Relaxed structures from a DFT study of GeCl4 adsorbed on Ir(111), with a quarter layer of O in fcc hollows (2×2)

They can include metastable forms and reference structures, such as a clean host or a free molecule. Learned potentials proposed many of the starting structures, and made any amorphous part.

A slab (Cl4GeIr64O4), relaxed in r2SCAN+rVV10 with the first 32 atoms held:
73
Lattice="10.8437 0 0 -5.4218 9.3909 0 0 0 29" pbc="T T F"
Ir 0 1.565 5
Ir 2.711 1.565 5
Ir 5.422 1.565 5
Ir 8.133 1.565 5
Ir -1.355 3.913 5
Ir 1.355 3.913 5
Ir 4.066 3.913 5
Ir 6.777 3.913 5
Ir -2.711 6.261 5
Ir 0 6.261 5
Ir 2.711 6.261 5
Ir 5.422 6.261 5
Ir -4.066 8.608 5
Ir -1.355 8.608 5
Ir 1.355 8.608 5
Ir 4.066 8.608 5
Ir 1.355 0.783 7.213
Ir 4.066 0.783 7.213
Ir 6.777 0.783 7.213
Ir 9.488 0.783 7.213
Ir 0 3.13 7.213
Ir 2.711 3.13 7.213
Ir 5.422 3.13 7.213
Ir 8.133 3.13 7.213
Ir -1.355 5.478 7.213
Ir 1.355 5.478 7.213
Ir 4.066 5.478 7.213
Ir 6.777 5.478 7.213
Ir -2.711 7.826 7.213
Ir 0 7.826 7.213
Ir 2.711 7.826 7.213
Ir 5.422 7.826 7.213
Ir 1.354 2.349 9.386
Ir 6.781 2.347 9.386
Ir -1.355 2.363 9.4
Ir 4.069 2.351 9.372
Ir -2.689 4.689 9.397
Ir -0.003 4.703 9.437
Ir 2.713 4.694 9.369
Ir 5.423 4.692 9.373
Ir -4.059 7.042 9.373
Ir -1.346 7.039 9.422
Ir 1.355 7.043 9.419
Ir 4.066 7.043 9.385
Ir -5.42 9.39 9.367
Ir -2.71 9.386 9.368
Ir 0.012 9.379 9.388
Ir 2.702 9.386 9.395
Ir 4.062 3.915 11.549
Ir 0.062 1.583 11.621
Ir 2.655 1.591 11.628
Ir 5.464 1.618 11.62
Ir 8.052 1.603 11.61
Ir 1.373 3.79 11.614
Ir -1.364 3.911 11.632
Ir 6.751 3.854 11.622
Ir -2.723 6.317 11.611
Ir 2.819 6.303 11.611
Ir 5.368 6.296 11.628
Ir 4.071 8.54 11.621
Ir -4.088 8.617 11.552
Ir -1.417 8.595 11.6
Ir 1.346 8.616 11.629
Ir -0.124 6.333 11.777
O 1.452 5.416 12.749
O 4.063 0.821 12.842
O 9.477 0.781 12.807
O 6.748 5.472 12.843
Cl -1.487 3.844 13.936
Cl 1.225 8.668 14.047
Ge -0.341 6.902 14.123
Cl -2.097 7.768 15.003
Cl 0.605 5.86 15.732

A slab (Cl4GeIr64O4), relaxed in r2SCAN+rVV10 with the first 32 atoms held:
73
Lattice="10.8437 0 0 -5.4218 9.3909 0 0 0 29" pbc="T T F"
Ir 0 1.565 5
Ir 2.711 1.565 5
Ir 5.422 1.565 5
Ir 8.133 1.565 5
Ir -1.355 3.913 5
Ir 1.355 3.913 5
Ir 4.066 3.913 5
Ir 6.777 3.913 5
Ir -2.711 6.261 5
Ir 0 6.261 5
Ir 2.711 6.261 5
Ir 5.422 6.261 5
Ir -4.066 8.608 5
Ir -1.355 8.608 5
Ir 1.355 8.608 5
Ir 4.066 8.608 5
Ir 1.355 0.783 7.213
Ir 4.066 0.783 7.213
Ir 6.777 0.783 7.213
Ir 9.488 0.783 7.213
Ir 0 3.13 7.213
Ir 2.711 3.13 7.213
Ir 5.422 3.13 7.213
Ir 8.133 3.13 7.213
Ir -1.355 5.478 7.213
Ir 1.355 5.478 7.213
Ir 4.066 5.478 7.213
Ir 6.777 5.478 7.213
Ir -2.711 7.826 7.213
Ir 0 7.826 7.213
Ir 2.711 7.826 7.213
Ir 5.422 7.826 7.213
Ir 1.356 2.346 9.385
Ir 4.069 2.348 9.366
Ir 6.782 2.345 9.382
Ir -1.352 2.357 9.397
Ir -2.694 4.694 9.405
Ir -0.012 4.695 9.408
Ir 2.717 4.692 9.361
Ir 5.423 4.693 9.365
Ir -1.355 7.043 9.435
Ir 4.068 7.043 9.385
Ir -4.059 7.052 9.409
Ir 1.35 7.054 9.407
Ir -5.41 9.384 9.393
Ir -2.715 9.38 9.409
Ir 0.01 9.377 9.405
Ir 2.704 9.383 9.397
Ir 4.069 3.912 11.544
Ir 0.085 1.613 11.607
Ir 2.665 1.623 11.619
Ir 5.468 1.621 11.622
Ir 8.046 1.615 11.597
Ir 1.382 3.85 11.62
Ir 6.752 3.845 11.622
Ir -1.354 3.884 11.636
Ir 2.779 6.269 11.62
Ir 5.348 6.272 11.619
Ir 4.067 8.51 11.607
Ir -4.085 8.619 11.634
Ir 1.381 8.621 11.636
Ir -2.707 6.261 11.66
Ir 0 6.26 11.661
Ir -1.354 8.604 11.659
O 9.485 0.784 12.751
O 4.067 0.892 12.854
O 1.447 5.425 12.861
O 6.683 5.423 12.855
Ge -1.356 7.042 13.528
Cl -1.373 3.819 13.95
Cl -4.155 8.661 13.947
Cl 1.425 8.67 13.95
Cl -1.357 7.038 15.623

A slab (Cl4GeIr64O4), relaxed in r2SCAN+rVV10 with the first 32 atoms held:
73
Lattice="10.8437 0 0 -5.4218 9.3909 0 0 0 29" pbc="T T F"
Ir 0 1.565 5
Ir 2.711 1.565 5
Ir 5.422 1.565 5
Ir 8.133 1.565 5
Ir -1.355 3.913 5
Ir 1.355 3.913 5
Ir 4.066 3.913 5
Ir 6.777 3.913 5
Ir -2.711 6.261 5
Ir 0 6.261 5
Ir 2.711 6.261 5
Ir 5.422 6.261 5
Ir -4.066 8.608 5
Ir -1.355 8.608 5
Ir 1.355 8.608 5
Ir 4.066 8.608 5
Ir 1.355 0.783 7.213
Ir 4.066 0.783 7.213
Ir 6.777 0.783 7.213
Ir 9.488 0.783 7.213
Ir 0 3.13 7.213
Ir 2.711 3.13 7.213
Ir 5.422 3.13 7.213
Ir 8.133 3.13 7.213
Ir -1.355 5.478 7.213
Ir 1.355 5.478 7.213
Ir 4.066 5.478 7.213
Ir 6.777 5.478 7.213
Ir -2.711 7.826 7.213
Ir 0 7.826 7.213
Ir 2.711 7.826 7.213
Ir 5.422 7.826 7.213
Ir 5.431 -0.001 9.382
Ir 8.134 -0.001 9.387
Ir 4.074 2.348 9.386
Ir 6.787 2.347 9.402
Ir -1.352 2.36 9.41
Ir 1.358 2.351 9.404
Ir -2.696 4.687 9.402
Ir -0.002 4.691 9.382
Ir 2.72 4.688 9.372
Ir 5.428 4.689 9.389
Ir -4.06 7.043 9.38
Ir -1.346 7.037 9.402
Ir 1.358 7.05 9.375
Ir 4.063 7.036 9.42
Ir -5.414 9.389 9.374
Ir -2.709 9.387 9.38
Ir 0.06 1.569 11.624
Ir 2.666 1.591 11.637
Ir 5.48 1.596 11.638
Ir 8.075 1.594 11.637
Ir 1.376 3.838 11.567
Ir 6.773 3.848 11.639
Ir -1.322 3.928 11.644
Ir 4.059 3.921 11.564
Ir -2.669 6.311 11.625
Ir -0.053 6.311 11.562
Ir 2.767 6.292 11.584
Ir 5.375 6.294 11.645
Ir -4.063 8.609 11.559
Ir -1.353 8.556 11.63
Ir 1.362 8.595 11.571
Ir 4.076 8.556 11.639
O 4.069 0.781 12.843
O 9.491 0.785 12.848
O 6.784 5.481 12.84
O 1.277 5.432 12.922
Cl -1.052 4.101 14.018
Ge 0.96 5.27 14.818
Cl 1.031 7.434 14.936
Cl 2.841 4.211 14.977
Cl 0.152 4.85 16.784

A slab (Cl4GeIr64O4), relaxed in r2SCAN+rVV10 with the first 32 atoms held:
73
Lattice="10.8437 0 0 -5.4218 9.3909 0 0 0 29" pbc="T T F"
Ir 0 1.565 5
Ir 2.711 1.565 5
Ir 5.422 1.565 5
Ir 8.133 1.565 5
Ir -1.355 3.913 5
Ir 1.355 3.913 5
Ir 4.066 3.913 5
Ir 6.777 3.913 5
Ir -2.711 6.261 5
Ir 0 6.261 5
Ir 2.711 6.261 5
Ir 5.422 6.261 5
Ir -4.066 8.608 5
Ir -1.355 8.608 5
Ir 1.355 8.608 5
Ir 4.066 8.608 5
Ir 1.355 0.783 7.213
Ir 4.066 0.783 7.213
Ir 6.777 0.783 7.213
Ir 9.488 0.783 7.213
Ir 0 3.13 7.213
Ir 2.711 3.13 7.213
Ir 5.422 3.13 7.213
Ir 8.133 3.13 7.213
Ir -1.355 5.478 7.213
Ir 1.355 5.478 7.213
Ir 4.066 5.478 7.213
Ir 6.777 5.478 7.213
Ir -2.711 7.826 7.213
Ir 0 7.826 7.213
Ir 2.711 7.826 7.213
Ir 5.422 7.826 7.213
Ir 1.357 2.346 9.398
Ir 4.07 2.348 9.382
Ir 6.783 2.345 9.393
Ir -1.352 2.353 9.399
Ir -2.703 4.69 9.387
Ir -0.004 4.689 9.4
Ir 2.718 4.69 9.377
Ir 5.422 4.69 9.38
Ir -4.062 7.045 9.381
Ir -1.351 7.04 9.394
Ir 1.36 7.045 9.379
Ir 4.071 7.04 9.398
Ir -5.413 9.387 9.378
Ir -2.71 9.387 9.382
Ir 0.008 9.386 9.378
Ir 2.711 9.385 9.379
Ir 0.067 1.585 11.626
Ir 2.657 1.596 11.635
Ir 5.473 1.592 11.63
Ir 8.063 1.588 11.625
Ir 1.37 3.844 11.627
Ir 6.765 3.831 11.616
Ir -1.359 3.913 11.621
Ir 4.07 3.912 11.559
Ir -2.647 6.312 11.62
Ir -0.056 6.309 11.626
Ir 2.771 6.293 11.634
Ir 5.358 6.296 11.632
Ir -1.353 8.55 11.632
Ir 4.068 8.54 11.634
Ir -4.064 8.605 11.559
Ir 1.359 8.606 11.56
O 4.068 0.782 12.845
O 9.484 0.784 12.829
O 1.352 5.48 12.829
O 6.789 5.469 12.814
Cl -1.179 3.808 14.162
Cl 6.308 3.509 15.234
Cl -2.869 6.624 15.45
Ge 8.13 4.524 15.553
Cl -1.94 3.97 17.444

A slab (Cl4GeIr64O4), relaxed in r2SCAN+rVV10 with the first 32 atoms held:
73
Lattice="10.8437 0 0 -5.4218 9.3909 0 0 0 29" pbc="T T F"
Ir 0 1.565 5
Ir 2.711 1.565 5
Ir 5.422 1.565 5
Ir 8.133 1.565 5
Ir -1.355 3.913 5
Ir 1.355 3.913 5
Ir 4.066 3.913 5
Ir 6.777 3.913 5
Ir -2.711 6.261 5
Ir 0 6.261 5
Ir 2.711 6.261 5
Ir 5.422 6.261 5
Ir -4.066 8.608 5
Ir -1.355 8.608 5
Ir 1.355 8.608 5
Ir 4.066 8.608 5
Ir 1.355 0.783 7.213
Ir 4.066 0.783 7.213
Ir 6.777 0.783 7.213
Ir 9.488 0.783 7.213
Ir 0 3.13 7.213
Ir 2.711 3.13 7.213
Ir 5.422 3.13 7.213
Ir 8.133 3.13 7.213
Ir -1.355 5.478 7.213
Ir 1.355 5.478 7.213
Ir 4.066 5.478 7.213
Ir 6.777 5.478 7.213
Ir -2.711 7.826 7.213
Ir 0 7.826 7.213
Ir 2.711 7.826 7.213
Ir 5.422 7.826 7.213
Ir 1.361 2.344 9.376
Ir 6.784 2.344 9.399
Ir 9.475 2.33 9.407
Ir 4.076 2.352 9.37
Ir -2.701 4.683 9.364
Ir -0.005 4.694 9.37
Ir 2.71 4.717 9.403
Ir 5.416 4.694 9.367
Ir -4.061 7.048 9.367
Ir -1.354 7.045 9.399
Ir 1.354 7.045 9.407
Ir 4.066 7.039 9.4
Ir -5.413 9.38 9.367
Ir -2.682 9.38 9.408
Ir 0.012 9.39 9.4
Ir 2.713 9.386 9.408
Ir -1.365 3.895 11.547
Ir 4.058 3.929 11.55
Ir 0.098 1.599 11.613
Ir 2.625 1.631 11.614
Ir 5.446 1.654 11.587
Ir 1.34 3.804 11.61
Ir 6.755 3.905 11.601
Ir -2.689 6.248 11.601
Ir -0.095 6.246 11.593
Ir 5.422 6.288 11.605
Ir 4.129 8.542 11.587
Ir -4.045 8.606 11.553
Ir 1.359 8.61 11.63
Ir 8.026 1.631 11.754
Ir 2.825 6.316 11.753
Ir -1.359 8.481 11.75
O 9.583 0.762 12.774
O 4.037 0.873 12.769
O 1.287 5.403 12.761
O 6.779 5.479 12.88
Cl 7.289 1.74 14.08
Cl 3.236 6.902 14.111
Cl -1.043 7.808 14.12
Ge 1.348 8.592 14.05
Cl 1.377 8.647 16.202

A slab (Cl4GeIr64O4), relaxed in r2SCAN+rVV10 with the first 32 atoms held:
73
Lattice="10.8437 0 0 -5.4218 9.3909 0 0 0 29" pbc="T T F"
Ir 0 1.565 5
Ir 2.711 1.565 5
Ir 5.422 1.565 5
Ir 8.133 1.565 5
Ir -1.355 3.913 5
Ir 1.355 3.913 5
Ir 4.066 3.913 5
Ir 6.777 3.913 5
Ir -2.711 6.261 5
Ir 0 6.261 5
Ir 2.711 6.261 5
Ir 5.422 6.261 5
Ir -4.066 8.608 5
Ir -1.355 8.608 5
Ir 1.355 8.608 5
Ir 4.066 8.608 5
Ir 1.355 0.783 7.213
Ir 4.066 0.783 7.213
Ir 6.777 0.783 7.213
Ir 9.488 0.783 7.213
Ir 0 3.13 7.213
Ir 2.711 3.13 7.213
Ir 5.422 3.13 7.213
Ir 8.133 3.13 7.213
Ir -1.355 5.478 7.213
Ir 1.355 5.478 7.213
Ir 4.066 5.478 7.213
Ir 6.777 5.478 7.213
Ir -2.711 7.826 7.213
Ir 0 7.826 7.213
Ir 2.711 7.826 7.213
Ir 5.422 7.826 7.213
Ir -1.35 2.349 9.381
Ir 1.359 2.344 9.397
Ir 6.782 2.346 9.398
Ir 4.07 2.35 9.38
Ir -2.702 4.691 9.377
Ir 0.002 4.691 9.382
Ir 2.718 4.691 9.38
Ir 5.421 4.691 9.379
Ir -4.063 7.045 9.393
Ir -1.352 7.043 9.394
Ir 1.359 7.045 9.38
Ir 4.071 7.042 9.393
Ir -5.411 9.384 9.393
Ir -2.714 9.385 9.399
Ir 0.008 9.386 9.377
Ir 2.712 9.387 9.38
Ir 0.055 1.614 11.628
Ir 2.656 1.612 11.627
Ir 5.481 1.599 11.634
Ir 8.072 1.601 11.634
Ir 6.778 3.841 11.631
Ir -1.355 3.913 11.559
Ir 1.357 3.853 11.632
Ir 4.07 3.913 11.56
Ir -2.635 6.289 11.617
Ir -0.052 6.292 11.633
Ir 2.762 6.29 11.631
Ir 5.345 6.292 11.618
Ir -1.339 8.539 11.625
Ir 4.051 8.536 11.626
Ir -4.065 8.602 11.62
Ir 1.357 8.608 11.558
O 4.065 0.78 12.829
O 9.489 0.779 12.827
O 1.356 5.478 12.845
O 6.777 5.491 12.813
Cl -4.074 8.813 14.167
Cl -2.265 6.009 15.314
Cl 5.04 5.978 15.358
Ge -4.042 7.12 15.556
Cl -4.025 8.043 17.461

A slab (Cl4GeIr64O4), relaxed in rev-vdW-DF2 with the first 32 atoms held:
73
Lattice="10.9141 0 0 -5.4571 9.4519 0 0 0 29.1885" pbc="T T F"
Ir 0 1.575 5.033
Ir 2.729 1.575 5.033
Ir 5.457 1.575 5.033
Ir 8.186 1.575 5.033
Ir -1.364 3.938 5.033
Ir 1.364 3.938 5.033
Ir 4.092 3.938 5.033
Ir 6.821 3.938 5.033
Ir -2.729 6.302 5.033
Ir 0 6.302 5.033
Ir 2.729 6.302 5.033
Ir 5.457 6.302 5.033
Ir -4.092 8.664 5.033
Ir -1.364 8.664 5.033
Ir 1.364 8.664 5.033
Ir 4.092 8.664 5.033
Ir 1.364 0.788 7.26
Ir 4.092 0.788 7.26
Ir 6.821 0.788 7.26
Ir 9.55 0.788 7.26
Ir 0 3.15 7.26
Ir 2.729 3.15 7.26
Ir 5.457 3.15 7.26
Ir 8.186 3.15 7.26
Ir -1.364 5.514 7.26
Ir 1.364 5.514 7.26
Ir 4.092 5.514 7.26
Ir 6.821 5.514 7.26
Ir -2.729 7.877 7.26
Ir 0 7.877 7.26
Ir 2.729 7.877 7.26
Ir 5.457 7.877 7.26
Ir 0.006 -0.001 9.436
Ir 5.464 0 9.444
Ir 8.187 0 9.447
Ir 4.1 2.363 9.447
Ir -0.003 4.722 9.445
Ir 2.736 4.72 9.434
Ir 5.463 4.721 9.449
Ir -4.087 7.088 9.442
Ir 1.366 7.094 9.437
Ir -2.727 9.449 9.442
Ir -1.361 2.376 9.472
Ir 1.367 2.367 9.472
Ir 6.83 2.363 9.468
Ir -2.714 4.718 9.464
Ir -1.356 7.084 9.47
Ir 4.09 7.083 9.485
Ir 1.384 3.87 11.645
Ir 4.085 3.946 11.636
Ir -0.048 6.349 11.638
Ir -4.09 8.665 11.633
Ir 1.37 8.65 11.644
Ir 0.056 1.577 11.697
Ir 2.687 1.599 11.711
Ir 5.51 1.604 11.71
Ir 8.13 1.599 11.709
Ir 6.813 3.878 11.71
Ir -1.336 3.951 11.717
Ir 2.781 6.331 11.657
Ir 5.415 6.333 11.717
Ir -2.693 6.351 11.697
Ir -1.362 8.617 11.703
Ir 4.102 8.617 11.711
O 4.097 0.787 12.937
O 9.55 0.79 12.941
O 6.826 5.515 12.935
O 1.285 5.469 13.012
Cl -1.093 4.114 14.088
Ge 0.952 5.331 14.955
Cl 1.051 7.518 15.049
Cl 2.843 4.26 15.15
Cl 0.055 4.916 16.909

A slab (Cl4GeIr64O4), relaxed in vdW-DF2 with the first 32 atoms held:
73
Lattice="11.2731 0 0 -5.6365 9.7628 0 0 0 30.1484" pbc="T T F"
Ir 0 1.627 5.198
Ir 2.818 1.627 5.198
Ir 5.637 1.627 5.198
Ir 8.455 1.627 5.198
Ir -1.409 4.068 5.198
Ir 1.409 4.068 5.198
Ir 4.227 4.068 5.198
Ir 7.045 4.068 5.198
Ir -2.818 6.509 5.198
Ir 0 6.509 5.198
Ir 2.818 6.509 5.198
Ir 5.637 6.509 5.198
Ir -4.227 8.949 5.198
Ir -1.409 8.949 5.198
Ir 1.409 8.949 5.198
Ir 4.227 8.949 5.198
Ir 1.409 0.814 7.499
Ir 4.227 0.814 7.499
Ir 7.045 0.814 7.499
Ir 9.864 0.814 7.499
Ir 0 3.254 7.499
Ir 2.818 3.254 7.499
Ir 5.637 3.254 7.499
Ir 8.455 3.254 7.499
Ir -1.409 5.695 7.499
Ir 1.409 5.695 7.499
Ir 4.227 5.695 7.499
Ir 7.045 5.695 7.499
Ir -2.818 8.136 7.499
Ir 0 8.136 7.499
Ir 2.818 8.136 7.499
Ir 5.637 8.136 7.499
Ir 5.642 0 9.742
Ir 8.456 0.005 9.75
Ir 4.232 2.435 9.738
Ir 2.823 4.877 9.727
Ir 5.644 4.878 9.745
Ir 1.407 7.337 9.745
Ir 7.05 7.312 9.747
Ir -2.816 9.749 9.738
Ir 5.639 9.748 9.733
Ir -1.41 2.449 9.774
Ir 1.405 2.425 9.772
Ir 7.048 2.444 9.765
Ir -2.805 4.872 9.773
Ir -0.022 4.87 9.775
Ir -1.392 7.309 9.805
Ir 4.207 7.31 9.807
Ir 1.439 3.983 11.97
Ir 4.187 4.082 11.999
Ir 2.831 6.528 12.036
Ir -0.021 6.565 12.025
Ir -4.227 8.935 12.007
Ir 1.411 8.963 12.029
Ir 0.102 1.632 12.095
Ir 2.742 1.653 12.118
Ir 5.694 1.693 12.11
Ir 8.336 1.694 12.095
Ir 7.014 3.97 12.106
Ir -1.369 4.075 12.099
Ir -2.732 6.579 12.112
Ir 5.521 6.553 12.125
Ir -1.43 8.874 12.107
Ir 4.251 8.851 12.102
O 9.834 0.819 13.236
O 7.036 5.696 13.242
O 4.236 0.818 13.295
O 1.46 6.072 13.764
Cl -1.375 4.054 14.472
Cl 1.428 9.114 14.896
Ge 1.672 6.911 15.347
Cl 3.704 6.579 16.084
Cl 0.189 6.376 16.842

A slab (Cl4GeIr64O4), relaxed in rev-vdW-DF2 with the first 32 atoms held:
73
Lattice="10.9141 0 0 -5.4571 9.4519 0 0 0 29.1885" pbc="T T F"
Ir 0 1.575 5.033
Ir 2.729 1.575 5.033
Ir 5.457 1.575 5.033
Ir 8.186 1.575 5.033
Ir -1.364 3.938 5.033
Ir 1.364 3.938 5.033
Ir 4.092 3.938 5.033
Ir 6.821 3.938 5.033
Ir -2.729 6.302 5.033
Ir 0 6.302 5.033
Ir 2.729 6.302 5.033
Ir 5.457 6.302 5.033
Ir -4.092 8.664 5.033
Ir -1.364 8.664 5.033
Ir 1.364 8.664 5.033
Ir 4.092 8.664 5.033
Ir 1.364 0.788 7.26
Ir 4.092 0.788 7.26
Ir 6.821 0.788 7.26
Ir 9.55 0.788 7.26
Ir 0 3.15 7.26
Ir 2.729 3.15 7.26
Ir 5.457 3.15 7.26
Ir 8.186 3.15 7.26
Ir -1.364 5.514 7.26
Ir 1.364 5.514 7.26
Ir 4.092 5.514 7.26
Ir 6.821 5.514 7.26
Ir -2.729 7.877 7.26
Ir 0 7.877 7.26
Ir 2.729 7.877 7.26
Ir 5.457 7.877 7.26
Ir 4.094 2.363 9.428
Ir 6.824 2.362 9.448
Ir 2.732 4.724 9.424
Ir 5.457 4.725 9.428
Ir -1.363 2.374 9.457
Ir 1.364 2.363 9.451
Ir -2.713 4.725 9.466
Ir -0.014 4.725 9.469
Ir -4.087 7.099 9.47
Ir -1.365 7.089 9.498
Ir 1.358 7.101 9.468
Ir 4.093 7.09 9.451
Ir -5.446 9.445 9.453
Ir -2.735 9.442 9.47
Ir 0.008 9.439 9.466
Ir 2.72 9.445 9.457
Ir 4.095 3.938 11.618
Ir 0.071 1.617 11.68
Ir 2.682 1.633 11.693
Ir 5.502 1.631 11.696
Ir 8.11 1.618 11.67
Ir -1.364 3.912 11.712
Ir 1.388 3.876 11.692
Ir 6.796 3.872 11.695
Ir -2.728 6.302 11.726
Ir 0.001 6.3 11.726
Ir 2.795 6.312 11.692
Ir 5.384 6.314 11.693
Ir 4.092 8.582 11.68
Ir -4.111 8.675 11.71
Ir -1.365 8.663 11.727
Ir 1.386 8.676 11.712
O 9.546 0.79 12.865
O 4.093 0.895 12.942
O 1.453 5.462 12.947
O 6.728 5.46 12.942
Ge -1.366 7.09 13.635
Cl -1.382 3.877 14.037
Cl -4.164 8.704 14.033
Cl 1.407 8.708 14.037
Cl -1.374 7.091 15.765

A slab (Cl4GeIr64O4), relaxed in vdW-DF2 with the first 32 atoms held:
73
Lattice="11.2731 0 0 -5.6365 9.7628 0 0 0 30.1484" pbc="T T F"
Ir 0 1.627 5.198
Ir 2.818 1.627 5.198
Ir 5.637 1.627 5.198
Ir 8.455 1.627 5.198
Ir -1.409 4.068 5.198
Ir 1.409 4.068 5.198
Ir 4.227 4.068 5.198
Ir 7.045 4.068 5.198
Ir -2.818 6.509 5.198
Ir 0 6.509 5.198
Ir 2.818 6.509 5.198
Ir 5.637 6.509 5.198
Ir -4.227 8.949 5.198
Ir -1.409 8.949 5.198
Ir 1.409 8.949 5.198
Ir 4.227 8.949 5.198
Ir 1.409 0.814 7.499
Ir 4.227 0.814 7.499
Ir 7.045 0.814 7.499
Ir 9.864 0.814 7.499
Ir 0 3.254 7.499
Ir 2.818 3.254 7.499
Ir 5.637 3.254 7.499
Ir 8.455 3.254 7.499
Ir -1.409 5.695 7.499
Ir 1.409 5.695 7.499
Ir 4.227 5.695 7.499
Ir 7.045 5.695 7.499
Ir -2.818 8.136 7.499
Ir 0 8.136 7.499
Ir 2.818 8.136 7.499
Ir 5.637 8.136 7.499
Ir 4.229 2.438 9.721
Ir 7.047 2.44 9.75
Ir 2.822 4.879 9.716
Ir 5.64 4.882 9.721
Ir 1.407 2.439 9.753
Ir -1.407 2.45 9.768
Ir -2.795 4.884 9.774
Ir -0.018 4.886 9.777
Ir -4.213 7.332 9.78
Ir -1.411 7.323 9.799
Ir 1.397 7.335 9.777
Ir 4.228 7.324 9.753
Ir -2.82 9.745 9.78
Ir 0.009 9.741 9.774
Ir -5.621 9.754 9.762
Ir 2.811 9.756 9.767
Ir 4.233 4.065 11.986
Ir 0.151 1.71 12.064
Ir 2.76 1.712 12.093
Ir 5.698 1.705 12.095
Ir 8.307 1.712 12.053
Ir -1.405 4.029 12.097
Ir 1.452 3.98 12.092
Ir 7.009 3.975 12.095
Ir -2.78 6.525 12.127
Ir -0.03 6.526 12.125
Ir 2.916 6.515 12.092
Ir 5.534 6.516 12.092
Ir 4.231 8.777 12.063
Ir -1.405 8.908 12.127
Ir -4.25 8.962 12.096
Ir 1.445 8.964 12.097
O 9.865 0.813 13.068
O 4.228 0.914 13.287
O 1.495 5.645 13.294
O 6.959 5.644 13.287
Ge -1.408 7.321 14.133
Cl -1.421 3.943 14.489
Cl -4.34 9.014 14.487
Cl 1.512 9.021 14.489
Cl -1.411 7.323 16.324
